Relaxed surfaces of Sc5Pt26Te10 (I4)

Miller indices refer to the conventional cell with roughly a = 9.0 Å, c = 20.4 Å. A slab's termination, or an adsorbate's site, needn't be the most stable one. Unless it was free, the lattice is the bulk crystal's, which may come from another functional.

A (001) slab (26 Pt, 5 Sc and 10 Te atoms), relaxed in r2SCAN with the first 20 atoms held:
41
Lattice="8.9721 0 0 0 8.9721 0 0 0 22.844" pbc="T T F"
Sc 0 0 11.177
Pt 2.693 0.9 11.163
Sc 5.386 1.793 11.173
Pt 8.073 2.693 11.163
Sc 1.793 3.586 11.173
Pt 4.486 4.486 11.161
Sc 7.179 5.386 11.173
Pt 0.9 6.279 11.163
Sc 3.586 7.179 11.173
Pt 6.279 8.073 11.163
Pt 4.486 0 13.133
Pt 7.159 0.905 13.136
Pt 0.905 1.813 13.136
Pt 3.6 2.684 13.137
Pt 6.288 3.6 13.137
Pt 0 4.486 13.133
Pt 2.684 5.372 13.137
Pt 5.372 6.288 13.137
Pt 8.067 7.159 13.136
Pt 1.813 8.067 13.136
Te 2.695 0.896 7.47
Te 8.076 2.695 7.47
Te 4.486 4.486 7.462
Te 0.896 6.277 7.47
Te 6.277 8.076 7.47
Pt 4.486 0 9.198
Pt 7.184 0.895 9.202
Pt 0.895 1.788 9.202
Pt 3.586 2.695 9.196
Pt 6.277 3.586 9.196
Pt 0 4.486 9.198
Pt 2.695 5.387 9.196
Pt 5.387 6.277 9.196
Pt 8.077 7.184 9.202
Pt 1.788 8.077 9.202
Te 4.486 4.486 14.869
Te 2.644 0.879 14.952
Te 8.093 2.644 14.952
Te 0.879 6.328 14.952
Te 6.328 8.093 14.952
Pt 0 0 15.234

A (100) slab (78 Pt, 15 Sc and 30 Te atoms), relaxed in r2SCAN:
123
Lattice="8.9721 0 0 0 20.7629 0 0 0 27.4987" pbc="T T F"
Te 5.095 7.786 6.788
Te 5.086 12.677 6.811
Pt 8.103 20.732 6.802
Pt 0.734 1.869 7.46
Pt 0.795 8.869 7.462
Pt 0.77 11.645 7.524
Te 0.944 18.792 7.487
Sc 5.43 0.033 7.575
Pt 5.382 10.231 7.559
Te 2.619 3.471 7.965
Pt 7.151 1.968 8.31
Pt 2.636 0.063 8.359
Pt 7.066 8.238 8.442
Sc 2.815 10.229 8.411
Pt 7.182 18.891 8.422
Pt 7.059 12.229 8.465
Te 0.054 6.642 8.877
Te 0.067 13.801 8.93
Pt 0.136 4.092 8.973
Pt 4.447 1.981 9.167
Pt 4.387 18.962 9.203
Pt 4.505 8.201 9.309
Pt 4.498 12.26 9.332
Sc 8.911 0.125 9.398
Pt 8.824 10.216 9.477
Te 6.261 3.758 10.004
Te 6.116 17.139 9.992
Pt 1.788 8.241 10.117
Pt 1.8 12.196 10.135
Pt 1.741 18.837 10.076
Pt 1.842 2.07 10.198
Sc 6.235 10.229 10.236
Pt 6.243 0.059 10.252
Sc 3.551 0.045 11.039
Te 3.55 6.515 11.046
Pt 8.014 2.063 11.145
Pt 8.062 8.195 11.061
Pt 3.543 10.222 11.112
Pt 8.071 12.249 11.075
Te 3.561 13.988 11.086
Pt 8.033 18.81 11.118
Pt 5.362 2.021 11.948
Te 0.868 3.792 11.919
Te 0.901 17.102 11.875
Pt 0.869 0.054 11.994
Pt 5.368 8.22 11.983
Sc 0.862 10.218 11.97
Pt 5.372 12.226 11.991
Pt 5.389 18.814 11.963
Pt 2.685 2.019 12.842
Te 7.195 6.473 12.832
Te 7.202 14.02 12.844
Pt 2.678 18.811 12.786
Sc 7.162 0.036 12.895
Pt 2.67 8.234 12.86
Pt 7.17 10.219 12.87
Pt 2.644 12.218 12.851
Pt 4.486 0.031 13.749
Pt 0 2.045 13.749
Te 4.486 3.73 13.749
Pt 0 8.222 13.749
Sc 4.486 10.218 13.749
Pt 0 12.212 13.749
Pt 4.486 14.565 13.749
Te 4.486 17.111 13.749
Pt 0 18.797 13.749
Sc 1.81 0.036 14.604
Pt 6.302 8.234 14.638
Pt 1.802 10.219 14.629
Pt 6.328 12.218 14.648
Pt 6.287 2.019 14.657
Te 1.777 6.473 14.667
Te 1.771 14.02 14.655
Pt 6.294 18.811 14.712
Pt 8.103 0.054 15.505
Pt 3.604 8.22 15.516
Sc 8.11 10.218 15.529
Pt 3.6 12.226 15.508
Pt 3.584 18.814 15.536
Pt 3.61 2.021 15.551
Te 8.105 3.792 15.579
Te 8.071 17.102 15.623
Pt 0.958 2.063 16.353
Pt 0.91 8.195 16.438
Pt 5.429 10.222 16.386
Pt 0.901 12.249 16.424
Te 5.412 13.988 16.413
Pt 0.94 18.81 16.381
Sc 5.421 0.045 16.46
Te 5.422 6.515 16.453
Pt 2.729 0.059 17.246
Pt 7.13 2.07 17.3
Sc 2.737 10.229 17.263
Pt 7.184 8.241 17.381
Pt 7.172 12.196 17.364
Pt 7.231 18.837 17.423
Te 2.711 3.758 17.495
Te 2.856 17.139 17.506
Pt 0.148 10.216 18.022
Sc 0.061 0.125 18.101
Pt 4.467 8.201 18.189
Pt 4.474 12.26 18.166
Pt 4.525 1.981 18.332
Pt 4.585 18.962 18.295
Pt 8.836 4.092 18.526
Te 8.918 6.642 18.622
Te 8.905 13.801 18.569
Pt 1.913 12.229 19.034
Pt 6.336 0.063 19.14
Pt 1.907 8.238 19.057
Sc 6.157 10.229 19.087
Pt 1.79 18.891 19.077
Pt 1.821 1.968 19.189
Te 6.353 3.471 19.534
Sc 3.543 0.033 19.924
Pt 3.59 10.231 19.94
Pt 8.238 1.869 20.039
Pt 8.178 8.869 20.036
Pt 8.203 11.645 19.975
Te 8.028 18.792 20.012
Te 3.877 7.786 20.71
Te 3.886 12.677 20.687
Pt 0.869 20.732 20.697

A (321) slab (130 Pt, 25 Sc and 50 Te atoms), relaxed in r2SCAN with the first 76 atoms held:
205
Lattice="12.1665 0 0 -4.3747 27.8007 0 0 0 27.2586" pbc="T T F"
Pt 7.564 12.015 11.389
Pt 3.559 14.855 11.406
Pt -0.431 17.69 11.412
Te 7.987 20.678 11.468
Pt 1.341 1.97 11.625
Sc 9.521 4.798 11.652
Pt 5.515 7.625 11.666
Te 7.674 0.5 11.944
Te 6.759 16.772 11.853
Pt 2.916 19.707 11.9
Pt -1.076 22.524 11.901
Pt 7.097 25.366 11.922
Pt 8.878 9.626 12.135
Sc 4.89 12.463 12.152
Pt 0.885 15.303 12.156
Te 2.095 24.411 12.343
Pt 10.835 2.396 12.396
Pt 6.838 5.237 12.391
Pt -1.696 27.348 12.371
Te 3.039 8.168 12.457
Pt 4.253 17.285 12.647
Sc 0.26 20.131 12.642
Pt 8.412 22.977 12.663
Te 1.879 4.294 12.843
Pt 10.197 7.24 12.883
Pt 6.204 10.063 12.887
Pt 2.206 12.895 12.902
Te -1.599 15.853 12.931
Sc 0.004 0.003 13.138
Pt 8.174 2.817 13.141
Pt -0.381 24.959 13.137
Te 9.408 11.97 13.344
Pt 5.569 14.896 13.371
Pt 1.573 17.729 13.386
Pt -2.42 20.557 13.413
Te 5.933 23.522 13.445
Pt 3.603 2.144 13.64
Pt -0.641 4.837 13.606
Sc 7.535 7.672 13.633
Pt 3.539 10.493 13.649
Te 4.78 19.637 13.822
Pt 9.493 0.43 13.883
Te 5.745 3.418 13.939
Pt 0.948 22.556 13.86
Pt -3.057 25.397 13.876
Pt 6.891 12.511 14.096
Sc 2.904 15.339 14.123
Pt -1.102 18.166 14.137
Te 0.143 27.313 14.323
Pt 0.674 2.447 14.371
Pt 8.849 5.265 14.371
Pt 4.855 8.107 14.393
Te 1.057 11.041 14.415
Pt 2.261 20.167 14.606
Sc -1.726 23.005 14.623
Pt 6.435 25.845 14.627
Te -0.147 7.151 14.814
Pt 8.228 10.088 14.842
Pt 4.218 12.937 14.867
Pt 0.222 15.778 14.862
Te 8.589 18.709 14.928
Pt 2.011 0.025 15.117
Sc 10.184 2.871 15.113
Pt 6.17 5.717 15.134
Te 7.429 14.835 15.314
Pt 3.581 17.781 15.353
Pt -0.412 20.604 15.358
Pt 7.756 23.436 15.372
Te 3.951 26.394 15.402
Pt 9.544 7.699 15.607
Sc 5.554 10.544 15.609
Pt 1.557 13.358 15.612
Te 2.792 22.511 15.815
Pt -1.047 25.437 15.841
Pt 11.498 0.47 15.857
Pt 7.505 3.298 15.884
Pt 5.474 13.595 6.669
Te 0.881 15.42 6.999
Pt 0.394 22.762 7.135
Pt -0.134 1.419 7.169
Te 10.297 10.603 7.433
Te 8.456 23.05 7.421
Te 5.11 17.885 7.511
Pt 0.113 20.103 7.522
Pt 3.844 11.835 7.608
Te 9.35 1.893 7.755
Sc -3.199 26.914 7.824
Te 0.686 25.248 7.917
Pt 2.84 16.783 8.037
Pt 0.68 3.649 8.204
Sc 8.827 6.784 8.339
Pt 5.119 9.518 8.328
Te 7.358 13.852 8.32
Te -1.874 18.745 8.352
Pt -1.768 24.464 8.386
Pt 2.21 21.464 8.47
Pt 6.358 27.36 8.524
Sc 4.11 14.443 8.718
Pt 0.175 17.242 8.737
Pt 1.954 1.401 8.831
Te 2.38 10.093 8.814
Pt 8.385 11.564 8.839
Pt 10.197 4.302 8.947
Pt 6.296 7.263 8.895
Te 0.93 6.025 8.966
Pt 3.672 19.188 9.241
Pt 7.746 24.898 9.153
Sc -0.497 21.975 9.326
Pt 9.564 9.142 9.436
Pt -0.103 10.776 9.369
Pt 5.648 11.975 9.529
Pt 1.446 14.851 9.482
Pt 7.668 4.798 9.634
Pt -1.06 26.815 9.589
Sc 11.542 1.917 9.787
Pt 4.942 16.852 9.927
Pt -3.152 22.512 9.925
Te 5.303 25.411 9.9
Pt 0.954 19.604 10.044
Pt 10.865 6.733 10.097
Sc 6.937 9.604 10.184
Pt 2.868 12.428 10.18
Te 4.137 21.55 10.243
Te 5.199 5.318 10.298
Pt 8.817 2.341 10.377
Pt 0.264 24.545 10.42
Pt -3.735 27.298 10.504
Pt 6.253 14.424 10.641
Te 3.809 1.365 10.691
Sc 2.227 17.255 10.697
Pt -1.8 19.959 10.68
Pt 0.072 4.42 10.932
Pt 4.151 10.001 10.902
Te 0.368 12.926 10.9
Pt 8.207 7.215 10.953
Pt 5.808 19.437 11.204
Pt 1.629 22.112 11.154
Sc -2.386 24.916 11.151
Pt 5.744 27.716 11.242
Te -0.721 9.035 11.354
Te 3.699 6.375 16.038
Pt 4.954 15.439 16.035
Sc 0.901 18.22 16.112
Pt -3.089 21.017 16.111
Te 2.488 2.354 16.345
Pt 10.892 5.275 16.308
Pt 6.88 8.157 16.299
Pt 2.835 10.97 16.4
Pt 8.823 0.893 16.6
Pt 9.076 12.771 16.576
Te -0.898 14.03 16.562
Pt 0.388 23.225 16.551
Sc -3.712 25.871 16.58
Pt 6.269 12.99 16.786
Pt 2.236 15.837 16.756
Te 9.997 10.104 16.88
Pt -1.744 18.586 16.859
Pt 0.03 2.934 17.098
Sc 8.189 5.755 17.053
Te 6.657 21.553 17.071
Pt 4.24 8.705 17.152
Pt -2.42 23.538 17.215
Pt 1.707 20.645 17.298
Pt 5.753 26.28 17.312
Te 5.366 17.702 17.39
Sc 3.614 13.502 17.483
Te 6.401 1.497 17.591
Pt 2.944 24.649 17.551
Pt 9.546 3.399 17.721
Pt 7.46 10.555 17.665
Pt -0.424 16.317 17.726
Pt 1.402 0.463 17.83
Pt 5.484 6.222 17.891
Sc -0.929 21.183 17.911
Pt 7.019 23.923 18.043
Pt 2.911 18.238 18.092
Pt 8.851 8.193 18.312
Pt 4.847 11.057 18.304
Pt 0.955 13.822 18.35
Sc 10.891 0.835 18.554
Pt 6.81 3.861 18.582
Pt -1.672 25.843 18.553
Pt 4.225 15.839 18.842
Pt 8.575 21.74 18.837
Te 0.567 24.539 18.832
Pt 10.105 5.942 18.887
Pt 0.288 18.703 18.871
Sc 6.239 8.596 18.976
Te 2.181 11.366 19.02
Te 7.835 12.738 19.052
Pt 7.746 26.252 19.179
Pt 8.333 1.652 19.306
Te 4.923 24.851 19.285
Pt 5.477 13.554 19.446
Sc 1.681 16.191 19.448
Te -2.166 17.917 19.369
Te -0.506 3.975 19.458
Pt 7.597 6.324 19.665
Pt -1.425 23.067 19.689
Te 2.246 20.104 19.82
Pt 2.962 13.854 20.071
Pt -1.772 20.408 20.127
Te 5.36 5.155 20.291
Te -2.506 27.591 20.32
Pt 10.426 2.171 20.722

A (310) slab (104 Pt, 20 Sc and 40 Te atoms), relaxed in r2SCAN with the first 61 atoms held:
164
Lattice="17.579 0 0 -5.3174 16.7555 0 0 0 26.252" pbc="T T F"
Pt 2.316 0.74 11.702
Pt 12.975 0.916 11.717
Pt 0.003 2.432 11.704
Pt 10.682 2.601 11.714
Pt 15.303 4.096 11.717
Pt 8.402 4.27 11.708
Pt 13.027 5.765 11.73
Pt 6.12 5.937 11.705
Pt 10.715 7.457 11.733
Pt 3.809 7.628 11.703
Pt 8.429 9.131 11.706
Pt 1.527 9.293 11.717
Pt 6.138 10.807 11.726
Pt -0.751 10.964 11.731
Pt 3.855 12.474 11.717
Pt -3.061 12.655 11.73
Pt 1.576 14.146 11.708
Pt 12.238 14.327 11.726
Pt -0.716 15.823 11.728
Pt 9.959 15.995 11.72
Sc 0.003 0.004 13.136
Te 4.496 1.354 13.137
Pt 15.283 1.67 13.138
Te 8.503 2.03 13.128
Pt 2.493 3.407 13.136
Sc 12.999 3.354 13.133
Te -0.07 4.695 13.135
Pt 10.707 5.019 13.138
Te 3.976 5.433 13.136
Sc 8.423 6.702 13.134
Te 12.923 8.052 13.128
Pt 6.124 8.369 13.136
Te -0.637 8.719 13.143
Sc 3.84 10.056 13.138
Te 8.319 11.368 13.136
Pt 1.545 11.723 13.134
Te 12.347 12.081 13.147
Sc -0.736 13.404 13.138
Te 3.766 14.753 13.144
Pt -3.031 15.072 13.134
Te 7.78 15.423 13.124
Pt 12.989 0.91 14.542
Pt 10.678 2.601 14.541
Pt 15.298 4.104 14.544
Pt 8.445 9.119 14.546
Pt 3.867 12.469 14.539
Pt 1.554 14.161 14.541
Pt 9.954 15.999 14.545
Pt 2.317 0.738 14.568
Pt 0.005 2.431 14.57
Pt 8.396 4.267 14.554
Pt 13.007 5.781 14.563
Pt 6.118 5.938 14.568
Pt 10.724 7.447 14.554
Pt 3.808 7.629 14.567
Pt 1.528 9.3 14.564
Pt 6.153 10.796 14.565
Pt -0.752 10.968 14.557
Pt -3.052 12.644 14.554
Pt 12.233 14.33 14.551
Pt -0.725 15.825 14.554
Te -0.914 3.433 6.629
Te 4.746 6.501 6.646
Te 9.297 3.09 6.683
Te 0.131 9.703 6.718
Te 13.101 13.127 6.675
Te 2.99 13.751 6.726
Te 8.293 16.034 6.922
Te 8.054 11.304 7.244
Pt 15.178 1.491 7.487
Pt 1.561 11.727 7.5
Sc 12.944 3.269 7.624
Pt 10.714 5.054 7.594
Sc 8.393 6.715 7.604
Te 12.892 7.964 7.639
Pt 6.157 8.452 7.57
Sc -0.761 13.438 7.642
Pt -3.03 15.095 7.552
Sc 3.84 10.062 7.656
Sc 12.251 16.68 7.667
Pt 8.231 13.647 8.328
Pt 2.29 0.645 8.84
Pt -0.008 2.365 8.828
Pt 15.281 3.988 8.824
Pt 13.037 5.653 8.8
Pt 6.092 5.943 8.845
Pt 10.635 7.463 8.799
Pt 8.421 9.182 8.837
Pt -0.746 10.963 8.848
Pt -3.053 12.611 8.829
Pt -0.829 15.809 8.83
Pt 12.922 0.853 8.899
Pt 10.652 2.552 8.883
Pt 8.372 4.26 8.852
Pt 3.805 7.621 8.85
Pt 1.524 9.295 8.89
Pt 6.11 10.806 8.876
Pt 3.863 12.504 8.88
Pt 1.543 14.162 8.86
Pt 12.208 14.236 8.893
Pt 9.908 15.915 8.962
Te 2.167 2.942 10.2
Te 15.232 6.285 10.231
Te 6.079 13.122 10.209
Te 1.373 16.389 10.215
Te 10.762 0.326 10.312
Sc 15.269 1.647 10.304
Pt 12.98 3.326 10.328
Te 6.241 3.721 10.256
Sc 10.705 5.029 10.306
Pt 8.414 6.719 10.306
Te 1.65 7.039 10.255
Sc 6.124 8.379 10.304
Pt 13.196 8.378 10.256
Te 10.608 9.725 10.297
Pt 3.839 10.059 10.347
Te -2.899 10.448 10.273
Sc 1.556 11.731 10.308
Te 10.069 13.63 10.286
Sc -3.036 15.062 10.299
Pt -0.732 13.377 10.359
Pt 12.226 16.739 10.362
Pt 8.425 6.689 15.827
Pt -0.721 13.41 15.844
Pt 12.211 16.701 15.849
Sc 15.335 1.782 15.924
Pt 13.017 3.395 15.946
Sc 10.805 5.11 15.924
Sc 6.092 8.319 15.869
Pt 3.803 10.035 15.885
Sc 1.59 11.749 15.861
Sc -3.058 15.027 15.869
Te 10.769 0.36 16.057
Pt 3.896 15.048 16.079
Te 5.885 12.886 16.316
Te 6.424 3.972 16.444
Te -2.668 10.735 16.468
Te 1.117 16.044 16.496
Te 10.313 9.197 16.622
Te 1.465 2.903 16.732
Te 2.985 7.822 17.219
Te 11.5 14.37 17.17
Pt 12.947 0.974 17.309
Pt 10.706 2.627 17.311
Pt 2.213 0.549 17.39
Pt 6.015 10.548 17.427
Pt 9.922 16.426 17.506
Pt 8.801 4.525 17.563
Pt -0.349 11.333 17.61
Pt 3.736 12.098 17.644
Pt 6.642 6.205 17.7
Pt 7.932 8.68 17.717
Pt -2.518 12.957 17.731
Pt -1.182 15.419 17.696
Pt 1.134 13.716 17.781
Pt 10.072 6.95 17.89
Pt 1.913 10.132 17.925
Pt -0.292 1.518 17.972
Te 13.908 4.542 18.161
Pt 5.248 8.251 18.386
Pt -3.88 15.031 18.376
Pt 14.861 2.185 18.533
Pt 11.365 4.793 18.527
Te 3.421 14.41 18.637

A (110) slab (52 Pt, 10 Sc and 20 Te atoms), relaxed in r2SCAN with the first 33 atoms held:
82
Lattice="12.1665 0 0 -5.55 10.8269 0 0 0 26.9845" pbc="T T F"
Pt 12.157 0.006 11.268
Te 9.053 1.903 11.268
Pt 6.911 3.212 11.268
Sc 3.312 5.411 11.268
Te -2.389 8.895 11.268
Pt 2.667 0.597 11.916
Pt -0.685 2.67 11.908
Pt 5.987 6.029 11.911
Pt 2.613 8.061 11.896
Te 5.187 1.3 12.534
Pt 1.976 3.25 12.536
Te -1.185 5.199 12.544
Sc 5.293 8.658 12.536
Pt 10.147 0.485 13.189
Pt 4.649 3.841 13.19
Pt 1.297 5.907 13.165
Pt -4.211 9.249 13.169
Sc 0.663 1.081 13.809
Te 7.167 4.539 13.798
Pt 3.962 6.5 13.809
Te 0.798 8.443 13.794
Pt 3.328 1.684 14.44
Pt -0.035 3.739 14.44
Pt 6.636 7.097 14.44
Pt 3.273 9.153 14.44
Te 8.326 0.852 15.086
Sc 2.648 4.331 15.072
Te -3.012 7.792 15.083
Pt 5.948 9.749 15.072
Pt 10.809 1.565 15.716
Pt 5.323 4.942 15.712
Pt 1.955 6.99 15.691
Pt -3.539 10.351 15.691
Te 10.635 2.116 6.761
Te -2.882 10.402 6.799
Pt 0.74 1.132 7.524
Sc 3.825 6.27 7.555
Pt 6.163 7.309 8.003
Pt 3.676 8.818 8.009
Pt -0.039 3.719 8.183
Pt 3.408 1.622 8.252
Te -0.432 6.191 8.578
Te 5.815 2.438 8.7
Sc 6.044 9.87 8.735
Pt 2.631 4.278 8.855
Pt 10.822 1.615 9.341
Pt 5.273 4.909 9.296
Pt 1.948 6.912 9.311
Pt -3.483 10.338 9.365
Te 7.738 5.77 9.632
Te 1.627 9.492 9.644
Sc 1.326 2.143 10.033
Pt 4.593 7.515 10.128
Pt 0.592 4.833 10.643
Pt 7.304 8.186 10.606
Pt 3.967 10.216 10.592
Pt 4.007 2.737 10.674
Pt 1.323 2.187 16.285
Sc 4.654 7.592 16.32
Te -1.823 4.111 16.441
Te 4.485 0.268 16.464
Pt 7.346 8.094 16.915
Pt 4.005 2.797 17.028
Pt 0.627 4.817 17.018
Pt 3.934 10.304 17.011
Pt 3.364 5.428 17.523
Sc -5.484 10.785 17.515
Te 0.263 7.438 17.792
Pt -2.068 8.527 17.825
Pt -0.764 2.539 18.236
Pt 6.028 6.084 18.211
Pt 2.818 8.148 18.157
Pt 2.636 0.603 18.301
Pt 5.361 8.769 18.779
Sc 1.838 3.14 18.921
Te 8.335 6.874 19.145
Te 5.074 3.91 19.161
Pt 1.594 5.939 19.418
Te 10.041 0.488 19.52
Pt -4.161 9.375 19.455
Pt 0.524 0.941 19.945
Pt 3.182 4.431 20.736

A (112) slab (52 Pt, 10 Sc and 20 Te atoms), relaxed in r2SCAN with the first 33 atoms held:
82
Lattice="12.1665 0 0 0 12.6885 0 0 0 27.0873" pbc="T T F"
Te 3.039 2.526 11.399
Pt 9.532 5.702 11.679
Pt 9.544 12.041 11.661
Pt 4.855 0.628 11.781
Pt 4.865 6.984 11.758
Te 11.396 3.814 12.049
Sc 6.876 5.076 12.261
Pt 6.868 11.42 12.256
Te 2.437 6.344 12.525
Pt 8.878 3.172 12.744
Pt 8.878 9.516 12.744
Pt 4.197 4.423 12.852
Pt 4.193 10.792 12.863
Te 10.737 7.61 13.128
Pt 6.204 2.54 13.342
Sc 6.213 8.885 13.347
Te 1.709 10.163 13.576
Pt 8.228 0.642 13.812
Pt 8.218 6.992 13.831
Pt 3.539 1.897 13.934
Pt 3.53 8.265 13.943
Te 10.067 11.422 14.224
Sc 5.554 0 14.431
Pt 5.54 6.344 14.422
Te 1.057 1.276 14.643
Pt 7.564 4.444 14.9
Pt 7.561 10.767 14.904
Pt 2.862 5.705 15.037
Pt 2.877 12.061 15.017
Te 9.408 2.53 15.302
Sc 4.89 3.804 15.511
Pt 4.882 10.148 15.506
Te 0.383 5.069 15.745
Te 6.302 4.066 7.469
Pt 8.854 3.915 7.747
Pt 6.955 1.846 8.612
Pt 6.964 8.184 8.662
Te 11.709 6.92 8.846
Te 11.389 0.379 8.91
Sc 8.714 6.249 9.017
Pt 8.786 0.03 9.091
Te 4.445 7.576 9.184
Pt 10.821 4.532 9.487
Pt 6.106 5.591 9.598
Pt 6.248 12.139 9.606
Pt 10.721 10.694 9.745
Sc 8.157 10.203 10.014
Pt 8.178 3.775 10.246
Te 3.776 11.437 10.263
Pt 10.261 1.928 10.64
Pt 10.152 8.236 10.554
Pt 5.529 3.16 10.696
Pt 5.517 9.532 10.686
Sc 7.549 1.256 11.21
Pt 7.514 7.605 11.228
Pt 0.248 6.258 11.305
Pt 6.892 1.928 16.012
Pt 6.918 8.25 15.991
Pt 2.159 3.182 16.108
Pt 2.176 9.508 16.059
Te 8.631 6.318 16.406
Pt 4.197 1.269 16.528
Sc 4.204 7.609 16.546
Pt 9.388 0.065 16.592
Pt 1.462 6.998 17.039
Pt 6.199 5.68 17.092
Pt 6.198 12.049 17.085
Pt 1.55 0.618 17.192
Te 7.988 10.185 17.512
Pt 3.479 5.054 17.612
Sc 3.529 11.375 17.716
Pt 5.474 9.467 18.134
Pt 0.861 10.755 18.051
Te 11.391 0.018 18.204
Pt 5.547 3.243 18.151
Te 7.299 1.29 18.561
Sc 2.892 2.527 18.584
Pt 2.913 8.87 18.608
Te 0.348 8.384 18.892
Pt 4.689 0.706 19.095
Pt 4.82 7.066 19.061
Te 4.498 4.699 20.085
